Relaxed structures from a DFT study of hexafluoroacetylacetone (enol) adsorbed on bare Co(0001)

They can include metastable forms and reference structures, such as a clean host or a free molecule. Learned potentials proposed many of the starting structures, and made any amorphous part.

A slab (C5Co112F6H2O2, net moment 199.8 μB), relaxed in r2SCAN+rVV10 with the first 56 atoms held:
127
Lattice="13.0347 0 0 -6.5174 11.2884 0 0 0 27" pbc="T T F"
Co 3.724 0.537 5
Co 10.242 0.537 5
Co -0.466 1.344 5
Co 6.052 1.344 5
Co 1.862 2.15 5
Co 8.38 2.15 5
Co 4.19 2.957 5
Co 10.707 2.957 5
Co 0 3.763 5
Co 6.517 3.763 5
Co 2.328 4.569 5
Co 8.845 4.569 5
Co -1.862 5.375 5
Co 4.655 5.375 5
Co 0.466 6.182 5
Co 6.983 6.182 5
Co -3.724 6.988 5
Co 2.793 6.988 5
Co -1.397 7.794 5
Co 5.121 7.794 5
Co 0.931 8.601 5
Co 7.448 8.601 5
Co -3.259 9.407 5
Co 3.259 9.407 5
Co -0.931 10.213 5
Co 5.586 10.213 5
Co -5.121 11.02 5
Co 1.397 11.02 5
Co 5.121 0.269 7.001
Co 11.638 0.269 7.001
Co 0.931 1.075 7.001
Co 7.448 1.075 7.001
Co 3.259 1.881 7.001
Co 9.776 1.881 7.001
Co -0.931 2.688 7.001
Co 5.586 2.688 7.001
Co 1.397 3.494 7.001
Co 7.914 3.494 7.001
Co 3.724 4.3 7.001
Co 10.242 4.3 7.001
Co -0.466 5.107 7.001
Co 6.052 5.107 7.001
Co 1.862 5.913 7.001
Co 8.38 5.913 7.001
Co -2.328 6.719 7.001
Co 4.19 6.719 7.001
Co 0 7.526 7.001
Co 6.517 7.526 7.001
Co -4.19 8.332 7.001
Co 2.328 8.332 7.001
Co -1.862 9.138 7.001
Co 4.655 9.138 7.001
Co 0.466 9.945 7.001
Co 6.983 9.945 7.001
Co -3.724 10.751 7.001
Co 2.793 10.751 7.001
Co 8.845 4.581 9.048
Co -1.847 5.383 9.044
Co -3.727 7 9.046
Co -0.927 10.219 9.049
Co 3.732 0.539 9.054
Co 10.242 0.543 9.059
Co 6.06 1.348 9.055
Co -0.466 1.367 9.078
Co 1.867 2.16 9.075
Co 8.385 2.162 9.053
Co 4.194 2.961 9.057
Co 10.729 2.958 9.075
Co 0.019 3.763 9.135
Co 6.524 3.772 9.057
Co 2.32 4.573 9.054
Co 4.659 5.385 9.052
Co 0.494 6.19 9.114
Co 6.982 6.195 9.058
Co 2.795 6.994 9.063
Co -1.373 7.792 9.078
Co 5.127 7.809 9.055
Co 0.929 8.596 9.08
Co 7.45 8.614 9.058
Co -3.252 9.409 9.052
Co 3.26 9.412 9.06
Co 5.59 10.227 9.053
Co -5.118 11.032 9.057
Co 1.401 11.025 9.053
Co 5.14 0.266 10.977
Co 11.632 0.279 10.976
Co 0.931 1.074 10.983
Co 7.457 1.078 10.978
Co 3.297 1.861 10.98
Co 9.773 1.891 10.978
Co 5.609 2.686 10.976
Co 7.913 3.494 10.984
Co 3.776 4.294 10.969
Co 10.204 4.313 10.952
Co -0.553 5.146 11.021
Co 6.063 5.11 10.981
Co 8.36 5.919 10.981
Co -2.398 6.747 10.952
Co 4.222 6.735 10.974
Co 6.523 7.535 10.984
Co 2.338 8.338 10.983
Co -4.201 8.353 10.983
Co -1.865 9.151 10.973
Co 4.66 9.151 10.977
Co 0.468 9.946 10.969
Co 6.977 9.951 10.976
Co -3.721 10.747 10.969
Co 2.789 10.761 10.979
Co -0.944 2.721 11.111
Co 1.463 3.461 11.085
Co 1.961 5.906 11.07
Co -0.043 7.547 11.111
O 0.011 6.183 12.676
C 1.336 5.951 12.937
C 1.03 3.37 12.986
C 1.831 4.587 12.954
O -0.381 3.417 13.204
H 2.824 4.48 13.387
H -0.641 4.316 13.468
F 0.965 1.102 13.677
F 2.894 2.105 13.739
F 1.708 8.18 13.693
C 1.568 2.289 13.898
C 1.918 6.881 13.982
F 3.241 6.705 14.129
F 1.364 2.592 15.19
F 1.344 6.654 15.179

A slab (C5Co112F6H2O2, net moment 199.9 μB), relaxed in r2SCAN+rVV10 with the first 56 atoms held:
127
Lattice="13.0347 0 0 -6.5174 11.2884 0 0 0 27" pbc="T T F"
Co 3.724 0.537 5
Co 10.242 0.537 5
Co -0.466 1.344 5
Co 6.052 1.344 5
Co 1.862 2.15 5
Co 8.38 2.15 5
Co 4.19 2.957 5
Co 10.707 2.957 5
Co 0 3.763 5
Co 6.517 3.763 5
Co 2.328 4.569 5
Co 8.845 4.569 5
Co -1.862 5.375 5
Co 4.655 5.375 5
Co 0.466 6.182 5
Co 6.983 6.182 5
Co -3.724 6.988 5
Co 2.793 6.988 5
Co -1.397 7.794 5
Co 5.121 7.794 5
Co 0.931 8.601 5
Co 7.448 8.601 5
Co -3.259 9.407 5
Co 3.259 9.407 5
Co -0.931 10.213 5
Co 5.586 10.213 5
Co -5.121 11.02 5
Co 1.397 11.02 5
Co 5.121 0.269 7.001
Co 11.638 0.269 7.001
Co 0.931 1.075 7.001
Co 7.448 1.075 7.001
Co 3.259 1.881 7.001
Co 9.776 1.881 7.001
Co -0.931 2.688 7.001
Co 5.586 2.688 7.001
Co 1.397 3.494 7.001
Co 7.914 3.494 7.001
Co 3.724 4.3 7.001
Co 10.242 4.3 7.001
Co -0.466 5.107 7.001
Co 6.052 5.107 7.001
Co 1.862 5.913 7.001
Co 8.38 5.913 7.001
Co -2.328 6.719 7.001
Co 4.19 6.719 7.001
Co 0 7.526 7.001
Co 6.517 7.526 7.001
Co -4.19 8.332 7.001
Co 2.328 8.332 7.001
Co -1.862 9.138 7.001
Co 4.655 9.138 7.001
Co 0.466 9.945 7.001
Co 6.983 9.945 7.001
Co -3.724 10.751 7.001
Co 2.793 10.751 7.001
Co 8.854 4.565 9.046
Co 0.47 6.202 9.048
Co 6.988 6.187 9.037
Co 5.117 7.803 9.047
Co 3.722 0.545 9.057
Co 10.258 0.544 9.057
Co -0.453 1.356 9.063
Co 6.063 1.351 9.052
Co 1.868 2.162 9.059
Co 8.393 2.151 9.058
Co 4.199 2.968 9.054
Co 10.715 2.967 9.056
Co 0 3.781 9.054
Co 6.527 3.768 9.055
Co 2.333 4.581 9.054
Co -1.865 5.404 9.083
Co 4.66 5.384 9.056
Co -3.704 6.988 9.075
Co 2.799 6.998 9.058
Co -1.404 7.812 9.12
Co 0.943 8.612 9.051
Co 7.452 8.624 9.065
Co -3.244 9.434 9.099
Co 3.271 9.42 9.058
Co -0.923 10.211 9.052
Co 5.614 10.219 9.077
Co -5.112 11.022 9.123
Co 1.412 11.028 9.057
Co 6.489 7.495 10.944
Co 5.146 0.289 10.951
Co 11.652 0.264 10.978
Co 0.926 1.109 11.002
Co 7.463 1.072 10.982
Co 3.271 1.918 10.971
Co 9.786 1.878 10.982
Co -0.938 2.708 10.978
Co 5.598 2.697 10.976
Co 1.392 3.519 10.97
Co 7.92 3.474 10.98
Co 3.724 4.315 10.979
Co 10.247 4.303 10.981
Co -0.478 5.125 10.974
Co 6.04 5.095 10.976
Co 8.341 5.843 10.955
Co 1.862 5.918 10.975
Co 4.182 6.72 10.983
Co 0.017 7.534 10.983
Co -4.202 8.263 10.951
Co 2.341 8.337 10.978
Co 4.67 9.139 10.979
Co 0.492 9.95 10.974
Co 2.816 10.752 10.985
Co -1.821 9.194 11.12
Co 7.024 9.903 11.118
Co -3.697 10.813 11.102
Co -2.347 6.746 11.164
O -3.352 7.721 12.736
C -2.396 8.674 12.968
C -2.775 10.077 12.976
C -4.135 10.602 13.001
O -5.248 9.736 13.211
H -4.91 8.836 13.375
H -2.035 10.74 13.416
F 0.991 1.106 13.677
F 3.141 1.432 13.761
F -0.856 7.06 13.804
C 2.177 0.503 13.913
C -1.402 8.266 14.039
F -0.4 9.153 14.163
F 2.176 0.14 15.204
F -2.018 8.188 15.234

A slab (C5Co112F6H2O2, net moment 185.4 μB), relaxed in rev-vdW-DF2 with the first 56 atoms held:
127
Lattice="13.0856 0 0 -6.5428 11.3324 0 0 0 27.1053" pbc="T T F"
Co 3.738 0.539 5.019
Co 10.282 0.539 5.019
Co -0.468 1.349 5.019
Co 6.076 1.349 5.019
Co 1.869 2.158 5.019
Co 8.413 2.158 5.019
Co 4.206 2.969 5.019
Co 10.749 2.969 5.019
Co 0 3.778 5.019
Co 6.542 3.778 5.019
Co 2.337 4.587 5.019
Co 8.879 4.587 5.019
Co -1.869 5.396 5.019
Co 4.673 5.396 5.019
Co 0.468 6.206 5.019
Co 7.01 6.206 5.019
Co -3.739 7.015 5.019
Co 2.804 7.015 5.019
Co -1.402 7.824 5.019
Co 5.141 7.824 5.019
Co 0.935 8.634 5.019
Co 7.477 8.634 5.019
Co -3.272 9.444 5.019
Co 3.272 9.444 5.019
Co -0.935 10.253 5.019
Co 5.608 10.253 5.019
Co -5.141 11.063 5.019
Co 1.402 11.063 5.019
Co 5.141 0.27 7.028
Co 11.683 0.27 7.028
Co 0.935 1.079 7.028
Co 7.477 1.079 7.028
Co 3.272 1.888 7.028
Co 9.814 1.888 7.028
Co -0.935 2.698 7.028
Co 5.608 2.698 7.028
Co 1.402 3.508 7.028
Co 7.945 3.508 7.028
Co 3.738 4.317 7.028
Co 10.282 4.317 7.028
Co -0.468 5.127 7.028
Co 6.076 5.127 7.028
Co 1.869 5.936 7.028
Co 8.413 5.936 7.028
Co -2.337 6.745 7.028
Co 4.206 6.745 7.028
Co 0 7.555 7.028
Co 6.542 7.555 7.028
Co -4.206 8.364 7.028
Co 2.337 8.364 7.028
Co -1.869 9.174 7.028
Co 4.673 9.174 7.028
Co 0.468 9.984 7.028
Co 7.01 9.984 7.028
Co -3.739 10.793 7.028
Co 2.804 10.793 7.028
Co -1.866 5.397 9.047
Co 3.745 0.538 9.066
Co 10.285 0.541 9.076
Co 6.083 1.347 9.07
Co -0.466 1.365 9.092
Co 1.871 2.168 9.086
Co 8.42 2.16 9.072
Co 4.214 2.965 9.064
Co 10.77 2.964 9.087
Co 0.019 3.776 9.109
Co 6.547 3.777 9.071
Co 2.33 4.584 9.064
Co 8.877 4.588 9.064
Co 4.676 5.398 9.068
Co 0.491 6.213 9.096
Co 7.009 6.209 9.07
Co -3.744 7.02 9.063
Co 2.803 7.013 9.075
Co -1.383 7.821 9.089
Co 5.143 7.83 9.069
Co 0.933 8.625 9.087
Co 7.476 8.639 9.072
Co -3.267 9.44 9.068
Co 3.274 9.445 9.07
Co -0.931 10.25 9.069
Co 5.611 10.26 9.071
Co -5.138 11.066 9.068
Co 1.407 11.06 9.069
Co 5.158 0.26 11.011
Co 11.679 0.275 11.013
Co 0.944 1.061 11.003
Co 7.484 1.076 11.016
Co 3.308 1.865 11.003
Co 9.81 1.892 11.018
Co 5.628 2.692 11.007
Co 7.942 3.505 11.018
Co 3.781 4.307 10.991
Co 10.243 4.327 10.985
Co 6.084 5.125 11.012
Co -0.527 5.171 10.977
Co 8.393 5.938 11.014
Co -2.403 6.765 10.983
Co 4.234 6.756 11.007
Co 6.547 7.56 11.017
Co -4.219 8.377 11.016
Co 2.357 8.373 11.003
Co -1.873 9.18 11.011
Co 4.68 9.183 11.013
Co 0.469 9.975 11.006
Co 7.006 9.982 11.011
Co -3.732 10.783 11.004
Co 2.803 10.8 11.015
Co -0.938 2.733 11.103
Co 1.46 3.465 11.113
Co 1.954 5.931 11.084
Co -0.026 7.55 11.116
O -0.097 6.147 12.715
C 1.79 4.601 12.936
C 1.251 5.964 12.931
C 1.004 3.372 13.016
O -0.407 3.398 13.236
H -0.685 4.34 13.345
H 2.788 4.519 13.382
F 0.972 1.105 13.775
F 2.903 2.145 13.802
F 1.511 8.185 13.809
C 1.563 2.315 13.959
C 1.798 6.878 14.024
F 3.143 6.767 14.155
F 1.248 6.546 15.222
F 1.357 2.661 15.251

A slab (C5Co112F6H2O2, net moment 187.9 μB), relaxed in vdW-DF2 with the first 56 atoms held:
127
Lattice="13.4975 0 0 -6.7487 11.6892 0 0 0 27.9585" pbc="T T F"
Co 3.856 0.556 5.178
Co 10.606 0.556 5.178
Co -0.483 1.392 5.178
Co 6.267 1.392 5.178
Co 1.928 2.226 5.178
Co 8.678 2.226 5.178
Co 4.339 3.062 5.178
Co 11.087 3.062 5.178
Co 0 3.897 5.178
Co 6.748 3.897 5.178
Co 2.411 4.731 5.178
Co 9.159 4.731 5.178
Co -1.928 5.566 5.178
Co 4.82 5.566 5.178
Co 0.482 6.402 5.178
Co 7.231 6.402 5.178
Co -3.856 7.236 5.178
Co 2.892 7.236 5.178
Co -1.447 8.071 5.178
Co 5.303 8.071 5.178
Co 0.964 8.906 5.178
Co 7.712 8.906 5.178
Co -3.375 9.741 5.178
Co 3.375 9.741 5.178
Co -0.964 10.576 5.178
Co 5.784 10.576 5.178
Co -5.303 11.411 5.178
Co 1.447 11.411 5.178
Co 5.303 0.279 7.249
Co 12.051 0.279 7.249
Co 0.964 1.113 7.249
Co 7.712 1.113 7.249
Co 3.375 1.948 7.249
Co 10.123 1.948 7.249
Co -0.964 2.783 7.249
Co 5.784 2.783 7.249
Co 1.447 3.618 7.249
Co 8.195 3.618 7.249
Co 3.856 4.453 7.249
Co 10.606 4.453 7.249
Co -0.483 5.288 7.249
Co 6.267 5.288 7.249
Co 1.928 6.123 7.249
Co 8.677 6.123 7.249
Co -2.411 6.957 7.249
Co 4.339 6.957 7.249
Co 0 7.793 7.249
Co 6.748 7.793 7.249
Co -4.339 8.628 7.249
Co 2.411 8.628 7.249
Co -1.928 9.462 7.249
Co 4.82 9.462 7.249
Co 0.483 10.298 7.249
Co 7.231 10.298 7.249
Co -3.856 11.133 7.249
Co 2.892 11.133 7.249
Co 4.348 3.055 9.344
Co 9.158 4.734 9.349
Co -1.918 5.569 9.336
Co 4.825 5.572 9.345
Co -3.864 7.242 9.345
Co 3.863 0.552 9.35
Co 10.61 0.558 9.363
Co -0.479 1.407 9.373
Co 6.277 1.387 9.356
Co 1.929 2.246 9.385
Co 8.685 2.229 9.358
Co 11.109 3.059 9.368
Co 0.03 3.899 9.427
Co 6.755 3.897 9.358
Co 2.398 4.728 9.378
Co 0.513 6.405 9.415
Co 7.231 6.407 9.357
Co 2.888 7.23 9.367
Co -1.423 8.065 9.378
Co 5.307 8.079 9.354
Co 0.961 8.894 9.378
Co 7.712 8.913 9.358
Co -3.368 9.737 9.354
Co 3.38 9.743 9.354
Co -0.959 10.573 9.354
Co 5.788 10.584 9.358
Co -5.297 11.414 9.352
Co 1.454 11.408 9.354
Co 0.971 1.092 11.339
Co 3.42 1.925 11.339
Co 5.813 2.772 11.35
Co 3.929 4.436 11.314
Co 10.561 4.463 11.324
Co -2.496 6.986 11.322
Co 4.377 6.967 11.343
Co 2.436 8.644 11.338
Co 0.485 10.296 11.345
Co -3.85 11.126 11.346
Co 5.322 0.268 11.354
Co 12.047 0.28 11.354
Co 7.723 1.111 11.358
Co 10.117 1.953 11.358
Co -0.979 2.805 11.421
Co 8.192 3.615 11.361
Co -0.577 5.323 11.351
Co 6.282 5.289 11.354
Co 8.656 6.125 11.357
Co 6.756 7.801 11.359
Co -4.354 8.647 11.358
Co -1.934 9.473 11.352
Co 4.83 9.471 11.355
Co 7.227 10.298 11.354
Co 2.892 11.142 11.357
Co 1.524 3.564 11.53
Co 2.061 6.114 11.476
Co -0.042 7.818 11.469
O -0.017 6.351 13.094
C 1.308 6.117 13.415
C 1.049 3.528 13.537
C 1.802 4.76 13.546
O -0.387 3.52 13.718
H -0.69 4.426 13.926
H 2.803 4.68 13.949
F 1.022 1.204 14.199
F 1.612 8.413 14.155
F 2.966 2.269 14.298
C 1.604 2.428 14.443
C 1.854 7.095 14.462
F 3.211 6.961 14.646
F 1.259 6.868 15.686
F 1.379 2.709 15.769

A slab (Co112, net moment 186.7 μB), relaxed in rev-vdW-DF2 with the first 56 atoms held:
112
Lattice="13.0856 0 0 -6.5428 11.3324 0 0 0 27.1053" pbc="T T F"
Co 3.738 0.539 5.019
Co 10.282 0.539 5.019
Co -0.468 1.349 5.019
Co 6.076 1.349 5.019
Co 1.869 2.158 5.019
Co 8.413 2.158 5.019
Co 4.206 2.969 5.019
Co 10.749 2.969 5.019
Co 0 3.778 5.019
Co 6.542 3.778 5.019
Co 2.337 4.587 5.019
Co 8.879 4.587 5.019
Co -1.869 5.396 5.019
Co 4.673 5.396 5.019
Co 0.468 6.206 5.019
Co 7.01 6.206 5.019
Co -3.739 7.015 5.019
Co 2.804 7.015 5.019
Co -1.402 7.824 5.019
Co 5.141 7.824 5.019
Co 0.935 8.634 5.019
Co 7.477 8.634 5.019
Co -3.272 9.444 5.019
Co 3.272 9.444 5.019
Co -0.935 10.253 5.019
Co 5.608 10.253 5.019
Co -5.141 11.063 5.019
Co 1.402 11.063 5.019
Co 5.141 0.27 7.028
Co 11.683 0.27 7.028
Co 0.935 1.079 7.028
Co 7.477 1.079 7.028
Co 3.272 1.888 7.028
Co 9.814 1.888 7.028
Co -0.935 2.698 7.028
Co 5.608 2.698 7.028
Co 1.402 3.508 7.028
Co 7.945 3.508 7.028
Co 3.738 4.317 7.028
Co 10.282 4.317 7.028
Co -0.468 5.127 7.028
Co 6.076 5.127 7.028
Co 1.869 5.936 7.028
Co 8.413 5.936 7.028
Co -2.337 6.745 7.028
Co 4.206 6.745 7.028
Co 0 7.555 7.028
Co 6.542 7.555 7.028
Co -4.206 8.364 7.028
Co 2.337 8.364 7.028
Co -1.869 9.174 7.028
Co 4.673 9.174 7.028
Co 0.468 9.984 7.028
Co 7.01 9.984 7.028
Co -3.739 10.793 7.028
Co 2.804 10.793 7.028
Co 3.745 0.541 9.077
Co 10.289 0.541 9.077
Co -0.461 1.351 9.077
Co 6.082 1.351 9.077
Co 1.876 2.16 9.077
Co 8.418 2.16 9.077
Co 4.213 2.969 9.077
Co 10.755 2.969 9.077
Co 0.007 3.779 9.077
Co 6.549 3.779 9.077
Co 2.344 4.588 9.077
Co 8.886 4.588 9.077
Co -1.863 5.397 9.077
Co 4.68 5.397 9.077
Co 0.474 6.208 9.077
Co 7.017 6.208 9.077
Co -3.732 7.017 9.077
Co 2.811 7.017 9.077
Co -1.396 7.826 9.077
Co 5.148 7.826 9.077
Co 0.941 8.636 9.077
Co 7.484 8.636 9.077
Co -3.265 9.445 9.077
Co 3.278 9.445 9.077
Co -0.928 10.254 9.077
Co 5.614 10.254 9.077
Co -5.134 11.065 9.077
Co 1.409 11.065 9.077
Co 5.146 0.273 11.021
Co 11.689 0.273 11.021
Co 0.94 1.082 11.021
Co 7.484 1.082 11.021
Co 3.277 1.891 11.021
Co 9.82 1.891 11.021
Co -0.929 2.701 11.021
Co 5.613 2.701 11.021
Co 1.408 3.51 11.021
Co 7.95 3.51 11.021
Co 3.744 4.319 11.021
Co 10.287 4.319 11.021
Co -0.461 5.128 11.021
Co 6.081 5.128 11.021
Co 1.875 5.939 11.021
Co 8.418 5.939 11.021
Co -2.331 6.748 11.021
Co 4.212 6.748 11.021
Co 0.005 7.557 11.021
Co 6.549 7.557 11.021
Co -4.201 8.367 11.021
Co 2.343 8.367 11.021
Co -1.864 9.176 11.021
Co 4.679 9.176 11.021
Co 0.473 9.985 11.021
Co 7.016 9.985 11.021
Co -3.733 10.795 11.021
Co 2.809 10.795 11.021

A slab (Co112, net moment 188.7 μB), relaxed in vdW-DF2 with the first 56 atoms held:
112
Lattice="13.4975 0 0 -6.7487 11.6892 0 0 0 27.9585" pbc="T T F"
Co 3.856 0.556 5.178
Co 10.606 0.556 5.178
Co -0.483 1.392 5.178
Co 6.267 1.392 5.178
Co 1.928 2.226 5.178
Co 8.678 2.226 5.178
Co 4.339 3.062 5.178
Co 11.087 3.062 5.178
Co 0 3.897 5.178
Co 6.748 3.897 5.178
Co 2.411 4.731 5.178
Co 9.159 4.731 5.178
Co -1.928 5.566 5.178
Co 4.82 5.566 5.178
Co 0.482 6.402 5.178
Co 7.231 6.402 5.178
Co -3.856 7.236 5.178
Co 2.892 7.236 5.178
Co -1.447 8.071 5.178
Co 5.303 8.071 5.178
Co 0.964 8.906 5.178
Co 7.712 8.906 5.178
Co -3.375 9.741 5.178
Co 3.375 9.741 5.178
Co -0.964 10.576 5.178
Co 5.784 10.576 5.178
Co -5.303 11.411 5.178
Co 1.447 11.411 5.178
Co 5.303 0.279 7.249
Co 12.051 0.279 7.249
Co 0.964 1.113 7.249
Co 7.712 1.113 7.249
Co 3.375 1.948 7.249
Co 10.123 1.948 7.249
Co -0.964 2.783 7.249
Co 5.784 2.783 7.249
Co 1.447 3.618 7.249
Co 8.195 3.618 7.249
Co 3.856 4.453 7.249
Co 10.606 4.453 7.249
Co -0.483 5.288 7.249
Co 6.267 5.288 7.249
Co 1.928 6.123 7.249
Co 8.677 6.123 7.249
Co -2.411 6.957 7.249
Co 4.339 6.957 7.249
Co 0 7.793 7.249
Co 6.748 7.793 7.249
Co -4.339 8.628 7.249
Co 2.411 8.628 7.249
Co -1.928 9.462 7.249
Co 4.82 9.462 7.249
Co 0.483 10.298 7.249
Co 7.231 10.298 7.249
Co -3.856 11.133 7.249
Co 2.892 11.133 7.249
Co 3.864 0.557 9.363
Co 10.613 0.557 9.363
Co -0.475 1.393 9.363
Co 6.275 1.393 9.363
Co 1.936 2.227 9.363
Co 8.684 2.227 9.363
Co 4.347 3.062 9.363
Co 11.095 3.062 9.363
Co 0.008 3.897 9.363
Co 6.756 3.897 9.363
Co 2.418 4.732 9.363
Co 9.167 4.732 9.363
Co -1.92 5.567 9.363
Co 4.828 5.567 9.363
Co 0.49 6.402 9.363
Co 7.239 6.402 9.363
Co -3.848 7.237 9.363
Co 2.9 7.237 9.363
Co -1.439 8.072 9.363
Co 5.311 8.072 9.363
Co 0.972 8.907 9.363
Co 7.72 8.907 9.363
Co -3.367 9.742 9.363
Co 3.382 9.742 9.363
Co -0.956 10.576 9.363
Co 5.792 10.576 9.363
Co -5.295 11.412 9.363
Co 1.454 11.412 9.363
Co 5.31 0.281 11.362
Co 12.058 0.281 11.362
Co 0.971 1.115 11.362
Co 7.72 1.115 11.362
Co 3.381 1.95 11.362
Co 10.13 1.95 11.362
Co -0.957 2.785 11.362
Co 5.791 2.785 11.362
Co 1.453 3.62 11.362
Co 8.202 3.62 11.362
Co 3.863 4.455 11.362
Co 10.612 4.455 11.362
Co -0.475 5.289 11.362
Co 6.274 5.289 11.362
Co 1.935 6.125 11.362
Co 8.684 6.125 11.362
Co -2.403 6.96 11.362
Co 4.346 6.96 11.362
Co 0.007 7.794 11.362
Co 6.756 7.794 11.362
Co -4.332 8.63 11.362
Co 2.417 8.63 11.362
Co -1.921 9.464 11.362
Co 4.827 9.464 11.362
Co 0.489 10.299 11.362
Co 7.238 10.299 11.362
Co -3.849 11.135 11.362
Co 2.899 11.135 11.362

The free adsorbate (C5F6H2O2), relaxed in rev-vdW-DF2:
15
C5F6H2O2
O 1.127 1.588 -0.765
C 1.18 0.409 -0.372
C 0.049 -0.331 0.098
C -1.163 0.309 0.114
O -1.347 1.55 -0.274
C -2.446 -0.362 0.591
F -2.22 -1.634 0.979
F -3.365 -0.379 -0.397
F -2.968 0.311 1.638
C 2.549 -0.315 -0.377
F 2.465 -1.468 -1.086
F 3.513 0.442 -0.907
F 2.902 -0.639 0.893
H 0.142 -1.36 0.43
H -0.418 1.878 -0.566

The free adsorbate (C5F6H2O2), relaxed in vdW-DF2:
15
C5F6H2O2
O 1.185 1.602 -0.796
C 1.208 0.433 -0.386
C 0.054 -0.293 0.096
C -1.166 0.321 0.112
O -1.406 1.572 -0.286
C -2.437 -0.373 0.601
F -2.186 -1.651 1.015
F -3.371 -0.429 -0.397
F -2.987 0.309 1.651
C 2.565 -0.338 -0.375
F 2.47 -1.475 -1.144
F 3.584 0.411 -0.846
F 2.873 -0.735 0.906
H 0.152 -1.31 0.438
H -0.536 1.956 -0.59
